Relaxed structures: InP0.0625Sb0.9375/In0.5625Ga0.4375Sb on In0.625Ga0.375Sb(001)

Each layer is strained to the substrate's lattice, and an alloy is one quasirandom cell.

Bulk InP0.0625Sb0.9375, strained in its (001) plane (InP0.0625Sb0.9375), relaxed in r2SCAN+rVV10:
{"group": "P-4m2", "cell": {"a": 9.009, "c": 13.219}, "sites": [["In", "4j", 0, 0.2342, 0.1154], ["In", "4j", 0, 0.25, 0.6254], ["In", "4k", 0.2478, 0.5, 0.3721], ["In", "4k", 0.2493, 0.5, 0.8748], ["P", "1a", 0, 0, 0], ["Sb", "1b", 0.5, 0.5, 0], ["Sb", "1c", 0.5, 0.5, 0.5], ["Sb", "1d", 0, 0, 0.5], ["Sb", "2g", 0, 0.5, 0.0006], ["Sb", "2g", 0, 0.5, 0.4999], ["Sb", "8l", 0.2463, 0.2475, 0.2468]]}

Bulk In0.5625Ga0.4375Sb, strained in its (001) plane (7 Ga, 9 In and 16 Sb atoms), relaxed in r2SCAN+rVV10:
32
Lattice="9.0085 0 0 0 9.0085 0 0 0 12.6333" pbc="T T T"
Ga 4.545 4.542 0.837
In 8.978 4.538 0.837
In 4.54 8.973 0.842
In 8.97 8.964 0.846
Sb 2.346 4.605 2.34
Sb 6.672 4.508 2.446
Sb 2.252 8.9 2.477
Sb 6.753 0.003 2.583
In 2.265 2.298 3.97
Ga 6.735 2.307 3.982
Ga 2.272 6.699 3.966
Ga 6.739 6.709 3.974
Sb 0 6.655 5.423
Sb 8.904 2.353 5.525
Sb 4.505 6.67 5.453
Sb 4.603 2.344 5.554
Ga 8.974 4.54 7.042
Ga 4.537 4.542 7.05
In 4.539 8.978 7.061
In 8.968 8.975 7.056
Sb 2.252 4.509 8.468
Sb 6.755 4.604 8.579
Sb 2.259 0.007 8.663
Sb 6.741 8.907 8.775
In 2.277 2.317 10.24
In 6.737 2.307 10.244
In 2.272 6.701 10.235
Ga 6.736 6.697 10.236
Sb 4.608 6.653 11.843
Sb 8.905 6.739 11.755
Sb 0.005 2.256 11.872
Sb 4.507 2.357 11.958

A superlattice of the two layers (11 Ga, 37 In, 2 P and 46 Sb atoms), relaxed in r2SCAN:
96
Lattice="9.0085 0 0 0 9.0085 0 0 0 38.7764" pbc="T T T"
In 4.511 4.524 0.792
In 9.001 4.524 0.78
In 0.133 8.989 0.876
In 4.37 8.99 0.929
Sb 2.248 4.502 2.436
P 2.239 9.006 2.425
Sb 6.768 8.987 2.438
Sb 6.76 4.523 2.459
In 2.248 2.106 3.961
In 2.247 6.898 3.961
In 6.761 2.241 4.088
In 6.76 6.766 4.13
Sb 0.033 2.23 5.709
Sb 4.472 2.228 5.702
Sb 0.043 6.778 5.723
Sb 4.461 6.779 5.716
In 0.003 0.003 7.408
In 4.502 0.003 7.405
In 0.022 4.5 7.376
In 4.483 4.5 7.374
Sb 2.252 0.002 9.072
Sb 6.757 0 9.068
Sb 2.251 4.504 9.073
Sb 6.758 4.505 9.069
In 2.249 2.251 10.734
In 2.249 6.758 10.737
In 6.761 2.232 10.764
In 6.761 6.777 10.766
Sb 0.024 2.212 12.435
Sb 4.483 2.221 12.416
Sb 0.022 6.798 12.441
Sb 4.484 6.789 12.423
In 0.01 4.501 14.04
In 4.498 4.501 14.031
In 0.144 0.005 14.199
In 4.363 0.005 14.155
P 2.278 0.004 15.711
Sb 6.734 0.015 15.702
Sb 2.258 4.503 15.706
Sb 6.754 4.49 15.689
In 2.283 2.116 17.242
In 2.284 6.896 17.232
In 6.732 6.754 17.331
In 6.73 2.256 17.384
Sb 0.04 2.202 18.946
Sb 0.021 6.806 18.907
Sb 4.466 2.312 19.046
Sb 4.489 6.707 19.007
In 0.02 4.52 20.524
Ga 4.483 4.526 20.548
In 4.521 8.996 20.653
In 8.986 8.99 20.656
Sb 6.675 4.507 22.119
Sb 2.336 4.578 22.122
Sb 2.251 8.917 22.298
Sb 6.752 0.007 22.36
Ga 6.735 2.329 23.727
Ga 2.268 6.688 23.737
Ga 6.737 6.688 23.713
In 2.262 2.301 23.786
Sb 8.999 6.646 25.191
Sb 4.51 6.66 25.216
Sb 4.617 2.349 25.332
Sb 8.887 2.358 25.307
Ga 4.541 4.542 26.829
Ga 8.969 4.541 26.824
In 4.544 8.972 26.837
In 8.961 8.97 26.835
Sb 2.252 4.511 28.246
Sb 6.755 4.602 28.359
Sb 2.26 0.008 28.452
Sb 6.741 8.904 28.567
In 2.278 2.33 30.035
In 6.74 2.313 30.034
In 2.272 6.692 30.029
Ga 6.736 6.685 30.02
Sb 4.616 6.633 31.636
Sb 8.898 6.714 31.55
Sb 0.001 2.278 31.673
Sb 4.514 2.377 31.755
In 4.544 8.971 33.229
In 8.965 8.959 33.238
Ga 4.564 4.546 33.312
In 8.958 4.541 33.319
Sb 2.349 4.62 34.8
Sb 2.254 8.892 34.84
Sb 6.75 0.001 34.97
Sb 6.669 4.509 34.991
In 2.269 2.264 36.353
Ga 2.276 6.744 36.397
Ga 6.732 2.228 36.468
Ga 6.736 6.786 36.466
Sb 8.953 2.235 37.95
Sb 0.034 6.772 37.881
Sb 4.473 6.795 37.928
Sb 4.552 2.214 37.996
